Relaxed structures: Pnma MgB4(001) on P21/c As2S3(010)

2 cells of MgB4(001) on 1 of As2S3(010), with [010] along [100]; the film is strained by +4.9% and −2.8% in the plane and −1.3% along its normal. The learned potential PET-MAD placed the film on the substrate, for up to three pairs of terminations. DFT then relaxed up to 6 Å on each side of the interface, with the rest of the substrate held and the rest of the film rigid, and the same atoms of each slab alone.

The interface (16 As, 96 B, 24 Mg and 24 S atoms), relaxed in r2SCAN+rVV10:
160
Lattice="4.2578 0 0 -0.0884 11.4716 0 0 0 53.76" pbc="T T F"
S 0.107 9.723 6.881
S 0.158 4.653 6.976
As 1.598 11.314 7.557
As 1.663 3.079 7.658
S 2.47 7.175 7.881
S 0.378 1.438 8.603
As 3.77 5.612 8.918
As 3.75 8.818 8.859
S 2.23 10.385 9.506
S 2.284 4.006 9.631
S 2.025 7.484 11.688
S 2.08 1.14 11.868
As 0.55 5.888 12.419
As 0.57 2.692 12.542
S 3.926 10.07 12.686
S 1.842 4.334 13.521
As 2.655 8.428 13.665
As 2.724 0.152 13.789
S 4.164 6.875 14.339
S 4.198 1.748 14.519
S -0.028 9.724 16.493
S 0.005 4.596 16.673
As 1.446 11.32 17.223
As 1.515 3.043 17.347
S 2.328 7.137 17.491
S 0.243 1.402 18.326
As 3.599 8.779 18.47
As 3.619 5.584 18.593
S 2.09 10.332 19.144
S 2.145 3.988 19.324
S 1.301 7.633 21.501
S 1.228 1.046 21.763
As 4.039 6.014 21.943
As 4.08 2.498 22.085
S 3.43 9.948 22.786
S 1.155 4.371 22.877
As 0.426 8.196 23.483
As 2.098 9.955 24.593
S 3.263 1.609 24.709
Mg 0.869 4.654 25.287
S 3 5.842 25.509
Mg 1.077 0.746 25.729
B 2.959 9.23 26.245
B 3.08 2.442 26.408
B 3.038 4.225 26.698
B 2.985 7.458 26.654
B 0.053 8.562 26.919
B 1.653 8.546 26.981
B 1.727 3.329 27.117
B 0.109 3.356 27.152
B 2.234 1.744 27.855
B 3.873 1.758 27.872
B 2.145 7.338 28.149
B 3.815 7.338 28.143
Mg 3.034 10.729 28.211
B 0.924 0.834 28.439
B 0.919 2.694 28.622
B 0.842 8.425 28.608
Mg 2.993 5.232 28.655
B 0.851 6.487 28.722
B 0.848 9.468 30
B 0.847 11.327 29.964
Mg 3.038 2.19 30.069
B 0.901 3.643 30.096
B 0.882 5.489 30.092
Mg 2.995 8.075 30.17
B 2.162 10.331 30.623
B 3.793 10.33 30.629
B 2.202 4.493 30.738
B 3.84 4.487 30.735
B 0.113 0.302 31.589
B 1.753 0.303 31.587
B 0.069 6.037 31.589
B 1.709 6.038 31.587
B 3.059 1.118 32.245
Mg 0.916 2.645 32.169
B 3.023 4.971 32.235
B 3.014 6.854 32.245
Mg 0.872 8.381 32.169
B 2.979 10.707 32.235
B 3.045 2.101 33.697
B 3.036 3.985 33.685
B 3.001 7.837 33.697
B 2.992 9.721 33.685
Mg 0.892 5.516 33.764
Mg 0.847 11.252 33.764
B 0.091 3.17 34.344
B 1.731 3.169 34.346
B 0.046 8.906 34.344
B 1.687 8.905 34.346
B 2.225 1.665 35.24
B 3.866 1.661 35.239
B 2.181 7.401 35.24
B 3.821 7.397 35.239
Mg 3.018 5.057 35.817
Mg 2.974 10.793 35.817
B 0.92 0.846 35.896
B 0.91 2.728 35.886
B 0.876 6.581 35.896
B 0.866 8.464 35.886
B 0.898 3.712 37.339
B 0.888 5.598 37.347
B 0.853 9.448 37.339
B 0.844 11.333 37.347
Mg 3.045 2.187 37.415
Mg 3.001 7.922 37.415
B 2.203 4.531 37.992
B 3.843 4.531 37.99
B 2.159 10.267 37.992
B 3.799 10.267 37.99
B 0.113 0.302 38.889
B 1.753 0.303 38.887
B 0.069 6.037 38.889
B 1.709 6.038 38.887
B 3.059 1.118 39.544
Mg 0.916 2.645 39.468
B 3.023 4.971 39.535
B 3.014 6.854 39.544
Mg 0.872 8.381 39.468
B 2.979 10.707 39.535
B 3.045 2.101 40.996
B 3.036 3.985 40.984
B 3.001 7.837 40.996
B 2.992 9.721 40.984
Mg 0.892 5.516 41.064
Mg 0.847 11.252 41.064
B 0.091 3.17 41.644
B 1.731 3.169 41.646
B 0.046 8.906 41.644
B 1.687 8.905 41.646
B 2.225 1.663 42.535
B 3.862 1.659 42.534
B 2.181 7.399 42.535
B 3.818 7.395 42.534
Mg 3.018 5.11 43.102
Mg 2.974 10.846 43.102
B 0.918 0.82 43.172
B 0.909 2.69 43.201
B 0.873 6.556 43.172
B 0.865 8.426 43.201
B 0.888 5.532 44.577
B 0.843 11.268 44.577
Mg 3.042 2.301 44.688
B 0.896 3.674 44.665
Mg 2.998 8.037 44.688
B 0.852 9.41 44.665
B 2.192 4.538 45.293
B 3.851 4.537 45.292
B 2.148 10.274 45.293
B 3.807 10.273 45.292
B 0.135 0.351 46.145
B 1.732 0.356 46.145
B 0.091 6.087 46.145
B 1.688 6.091 46.145
B 3.017 5.241 46.584
B 2.973 10.976 46.584
B 3.063 1.241 46.706
B 3.019 6.976 46.706
Mg 0.923 2.476 46.876
Mg 0.879 8.212 46.876

The strained slab of Pnma MgB4(001) alone (96 B and 24 Mg atoms), relaxed in r2SCAN+rVV10:
120
Lattice="4.2578 0 0 -0.0884 11.4716 0 0 0 33.6" pbc="T T F"
Mg 0.913 5.411 6.57
Mg 0.869 11.147 6.57
B 3.059 4.103 6.718
B 3.014 9.839 6.718
B 3.059 2.427 6.852
B 3.014 8.162 6.852
B 0.14 3.245 7.268
B 1.721 3.25 7.272
B 0.095 8.981 7.268
B 1.677 8.986 7.272
B 2.234 1.679 8.144
B 3.888 1.678 8.144
B 2.19 7.415 8.144
B 3.844 7.414 8.144
Mg 3.031 5.21 8.717
Mg 2.987 10.946 8.717
B 0.935 0.814 8.758
B 0.891 6.55 8.758
B 0.928 2.637 8.855
B 0.884 8.373 8.855
B 0.904 5.557 10.216
B 0.86 11.293 10.216
Mg 3.055 2.279 10.31
B 0.911 3.686 10.258
Mg 3.011 8.015 10.31
B 0.867 9.421 10.258
B 2.218 4.554 10.876
B 3.854 4.553 10.874
B 2.174 10.29 10.876
B 3.81 10.288 10.874
B 0.128 0.32 11.773
B 1.768 0.321 11.771
B 0.084 6.056 11.773
B 1.724 6.057 11.771
B 3.074 1.136 12.428
Mg 0.931 2.663 12.352
B 3.038 4.99 12.418
B 3.03 6.872 12.428
Mg 0.887 8.399 12.352
B 2.994 10.725 12.418
B 3.06 2.119 13.88
B 3.051 4.003 13.868
Mg 0.907 5.535 13.947
B 3.016 7.855 13.88
B 3.007 9.739 13.868
Mg 0.863 11.271 13.947
B 0.106 3.189 14.528
B 1.746 3.187 14.53
B 0.062 8.924 14.528
B 1.702 8.923 14.53
B 2.24 1.683 15.424
B 3.881 1.679 15.423
B 2.196 7.419 15.424
B 3.837 7.415 15.423
Mg 3.034 5.076 16
Mg 2.989 10.811 16
B 0.936 0.864 16.079
B 0.926 2.746 16.07
B 0.891 6.6 16.079
B 0.882 8.482 16.07
B 0.913 3.73 17.523
B 0.904 5.616 17.53
B 0.869 9.466 17.523
B 0.859 11.351 17.53
Mg 3.061 2.205 17.599
Mg 3.016 7.941 17.599
B 2.218 4.549 18.175
B 3.859 4.549 18.174
B 2.174 10.285 18.175
B 3.814 10.285 18.174
B 0.128 0.32 19.073
B 1.768 0.321 19.071
B 0.084 6.056 19.073
B 1.724 6.057 19.071
B 3.074 1.136 19.728
Mg 0.931 2.663 19.652
B 3.038 4.99 19.718
B 3.03 6.872 19.728
Mg 0.887 8.399 19.652
B 2.994 10.725 19.718
B 3.06 2.119 21.18
B 3.051 4.003 21.168
Mg 0.907 5.535 21.247
B 3.016 7.855 21.18
B 3.007 9.739 21.168
Mg 0.863 11.271 21.247
B 0.106 3.189 21.828
B 1.746 3.187 21.829
B 0.062 8.924 21.828
B 1.702 8.923 21.829
B 2.24 1.681 22.718
B 3.877 1.677 22.718
B 2.196 7.417 22.718
B 3.833 7.413 22.718
Mg 3.033 5.128 23.285
Mg 2.989 10.864 23.285
B 0.933 0.838 23.356
B 0.925 2.708 23.384
B 0.889 6.574 23.356
B 0.88 8.444 23.384
B 0.912 3.692 24.849
B 0.903 5.55 24.76
B 0.868 9.428 24.849
B 0.859 11.286 24.76
Mg 3.058 2.319 24.871
Mg 3.014 8.055 24.871
B 2.207 4.556 25.477
B 3.866 4.555 25.475
B 2.163 10.292 25.477
B 3.822 10.291 25.475
B 0.15 0.369 26.329
B 1.747 0.374 26.328
B 0.106 6.105 26.329
B 1.703 6.11 26.328
B 3.033 5.259 26.767
B 2.989 10.995 26.767
B 3.078 1.259 26.889
B 3.034 6.995 26.889
Mg 0.938 2.494 27.06
Mg 0.894 8.23 27.06

The interface (16 As, 96 B, 24 Mg and 24 S atoms), relaxed in r2SCAN+rVV10:
160
Lattice="4.2578 0 0 -0.0884 11.4716 0 0 0 53.76" pbc="T T F"
S 0.107 9.723 7.033
S 0.158 4.653 7.128
As 1.598 11.314 7.709
As 1.663 3.079 7.809
S 2.47 7.175 8.033
S 0.378 1.438 8.755
As 3.75 8.818 9.011
As 3.77 5.612 9.069
S 2.23 10.385 9.658
S 2.284 4.006 9.783
S 2.025 7.484 11.84
S 2.08 1.14 12.02
As 0.55 5.888 12.57
As 0.57 2.692 12.694
S 3.926 10.07 12.837
S 1.842 4.334 13.673
As 2.655 8.428 13.816
As 2.724 0.152 13.94
S 4.164 6.875 14.491
S 4.198 1.748 14.67
S -0.028 9.724 16.645
S 0.005 4.596 16.825
As 1.446 11.32 17.375
As 1.515 3.043 17.499
S 2.328 7.137 17.642
S 0.243 1.402 18.478
As 3.599 8.779 18.621
As 3.619 5.584 18.745
S 2.09 10.332 19.295
S 2.145 3.988 19.475
S 2.135 1.398 21.519
S 2.603 6.95 21.502
As 0.707 2.894 22.29
As 1.026 5.853 22.363
S 4.074 10.462 22.563
As 2.527 0.097 23.322
S 2.071 3.876 23.851
S 0.599 7.008 24.3
As 2.315 8.54 24.543
S 3.926 1.93 25.159
B 1.734 3.762 25.816
B 0.07 3.647 25.959
B 1.477 9.518 26.081
B 4.12 9.515 26.151
Mg 0.844 0.19 26.408
Mg 0.857 5.845 26.383
B 3.02 4.521 26.541
B 2.813 10.361 26.631
B 2.96 2.662 26.655
B 2.863 8.518 26.668
B 2.962 5.496 27.99
B 2.911 7.352 27.998
B 2.843 11.331 28.049
B 2.916 1.68 28.094
Mg 0.86 3.046 28.064
Mg 0.774 8.71 28.103
B -0.014 6.502 28.644
B 1.62 6.489 28.645
B 1.613 0.815 28.709
B 4.247 0.811 28.697
B 2.115 5.026 29.554
B 3.755 5.035 29.558
B 2.032 10.789 29.574
B 3.668 10.79 29.577
Mg 2.894 8.466 30.135
B 0.809 0.306 30.247
Mg 2.957 2.76 30.161
B 0.805 4.182 30.201
B 0.8 6.043 30.217
B 0.728 9.915 30.194
B 0.817 1.327 31.663
B 0.808 3.213 31.671
Mg 2.92 5.538 31.739
B 0.773 7.063 31.663
B 0.764 8.949 31.671
Mg 2.876 11.274 31.739
B 2.122 2.147 32.316
B 3.763 2.146 32.314
B 2.078 7.882 32.316
B 3.719 7.882 32.314
B -0.012 3.653 33.213
B 1.628 3.654 33.211
B -0.056 9.389 33.213
B 1.584 9.39 33.211
Mg 0.835 0.261 33.792
Mg 0.791 5.997 33.792
B 2.943 2.587 33.858
B 2.934 4.47 33.868
B 2.898 8.323 33.858
B 2.89 10.205 33.868
B 2.956 1.601 35.308
B 2.92 5.453 35.32
B 2.912 7.337 35.308
B 2.876 11.189 35.32
Mg 0.811 3.132 35.388
Mg 0.767 8.868 35.388
B 0.01 0.786 35.968
B 1.65 0.785 35.97
B -0.034 6.522 35.968
B 1.606 6.521 35.97
B 2.1 5.017 36.864
B 3.741 5.013 36.863
B 3.697 10.748 36.863
B 2.056 10.752 36.864
Mg 2.938 2.673 37.441
Mg 2.894 8.409 37.441
B 0.83 0.344 37.51
B 0.796 4.197 37.52
B 0.786 6.08 37.51
B 0.751 9.933 37.52
B 0.817 1.327 38.963
B 0.808 3.213 38.97
Mg 2.92 5.538 39.039
B 0.773 7.063 38.963
B 0.764 8.949 38.97
Mg 2.876 11.274 39.039
B 2.122 2.147 39.616
B 3.763 2.146 39.614
B 2.078 7.882 39.616
B 3.719 7.882 39.614
B -0.012 3.653 40.513
B 1.628 3.654 40.511
B -0.056 9.389 40.513
B 1.584 9.39 40.511
Mg 0.835 0.261 41.092
Mg 0.791 5.997 41.092
B 2.943 2.587 41.158
B 2.934 4.47 41.168
B 2.898 8.323 41.158
B 2.89 10.205 41.168
B 2.956 1.597 42.615
B 2.919 5.475 42.609
B 2.912 7.333 42.615
B 2.875 11.211 42.609
Mg 0.812 3.106 42.696
Mg 0.768 8.842 42.696
B 0.015 0.775 43.283
B 1.646 0.775 43.285
B -0.029 6.511 43.283
B 1.602 6.511 43.285
B 2.101 5.025 44.166
B 3.734 5.023 44.168
B 2.057 10.76 44.166
B 3.69 10.759 44.168
Mg 2.94 2.798 44.647
Mg 2.896 8.534 44.647
B 0.828 0.258 44.838
B 0.792 4.176 44.83
B 0.783 5.994 44.838
B 0.748 9.912 44.83
B 0.809 3.044 46.137
B 0.764 8.78 46.137
B 0.811 1.258 46.278
B 0.767 6.994 46.278
Mg 2.895 5.713 46.376
Mg 2.85 11.449 46.376
B 2.152 2.175 46.709
B 3.727 2.168 46.712
B 2.108 7.911 46.709
B 3.682 7.903 46.712

The strained slab of Pnma MgB4(001) alone (96 B and 24 Mg atoms), relaxed in r2SCAN+rVV10:
120
Lattice="4.2578 0 0 -0.0884 11.4716 0 0 0 33.6" pbc="T T F"
B 1.796 3.633 6.403
B 0.03 3.654 6.403
B -0.013 9.389 6.404
B 1.75 9.367 6.404
Mg 0.965 0.071 6.876
Mg 0.92 5.809 6.876
B 3.042 4.632 6.962
B 2.998 10.367 6.963
B 3.041 2.722 7.08
B 2.997 8.457 7.081
B 3.026 5.603 8.397
B 2.982 11.339 8.397
B 3.066 1.669 8.475
Mg 0.92 2.96 8.477
B 3.021 7.405 8.475
Mg 0.876 8.696 8.479
B 0.123 0.801 9.086
B 1.756 0.801 9.09
B 0.079 6.537 9.086
B 1.711 6.537 9.091
B 2.208 5.041 9.943
B 3.845 5.04 9.943
B 2.164 10.777 9.943
B 3.801 10.775 9.943
B 0.938 0.3 10.623
Mg 3.044 2.757 10.551
B 0.901 4.181 10.577
B 0.893 6.036 10.623
Mg 3 8.493 10.551
B 0.857 9.917 10.577
B 0.923 1.323 12.051
B 0.914 3.209 12.058
Mg 3.027 5.534 12.127
B 0.879 7.059 12.051
B 0.87 8.945 12.058
Mg 2.983 11.27 12.127
B 2.229 2.142 12.704
B 3.869 2.142 12.702
B 2.184 7.878 12.704
B 3.825 7.878 12.702
B 0.094 3.649 13.601
B 1.735 3.65 13.599
B 0.05 9.385 13.601
B 1.69 9.386 13.599
Mg 0.942 0.257 14.18
B 3.049 2.583 14.246
Mg 0.897 5.993 14.18
B 3.005 8.319 14.246
B 3.04 4.465 14.256
B 2.996 10.201 14.256
B 3.062 1.597 15.696
B 3.027 5.448 15.708
B 3.018 7.333 15.696
B 2.983 11.184 15.708
Mg 0.917 3.128 15.775
Mg 0.873 8.864 15.775
B 0.116 0.782 16.356
B 1.757 0.781 16.358
B 0.072 6.518 16.356
B 1.712 6.516 16.358
B 2.207 5.012 17.252
B 3.847 5.008 17.251
B 2.163 10.748 17.252
B 3.803 10.744 17.251
Mg 3.044 2.669 17.828
Mg 3 8.405 17.828
B 0.936 0.34 17.898
B 0.902 4.193 17.907
B 0.892 6.075 17.898
B 0.858 9.929 17.907
B 0.923 1.323 19.351
B 0.914 3.209 19.358
Mg 3.027 5.534 19.427
B 0.879 7.059 19.351
B 0.87 8.945 19.358
Mg 2.983 11.27 19.427
B 2.229 2.142 20.003
B 3.869 2.142 20.002
B 2.184 7.878 20.003
B 3.825 7.878 20.002
B 0.094 3.649 20.9
B 1.735 3.65 20.898
B 0.05 9.385 20.9
B 1.69 9.386 20.898
Mg 0.942 0.257 21.48
B 3.049 2.583 21.546
Mg 0.897 5.993 21.48
B 3.005 8.319 21.546
B 3.04 4.465 21.556
B 2.996 10.201 21.556
B 3.062 1.593 23.003
B 3.026 5.471 22.996
B 3.018 7.329 23.003
B 2.981 11.207 22.996
Mg 0.919 3.102 23.084
Mg 0.875 8.838 23.084
B 0.121 0.771 23.671
B 1.752 0.77 23.673
B 0.077 6.507 23.671
B 1.708 6.506 23.673
B 2.208 5.02 24.554
B 3.84 5.019 24.555
B 2.163 10.756 24.554
B 3.796 10.755 24.555
Mg 3.046 2.793 25.034
Mg 3.002 8.529 25.034
B 0.934 0.254 25.226
B 0.898 4.172 25.218
B 0.89 5.99 25.226
B 0.854 9.907 25.218
B 0.915 3.039 26.525
B 0.871 8.775 26.525
B 0.917 1.254 26.666
B 0.873 6.989 26.666
Mg 3.001 5.709 26.764
Mg 2.957 11.444 26.764
B 2.258 2.171 27.097
B 3.833 2.163 27.099
B 2.214 7.906 27.097
B 3.789 7.899 27.099
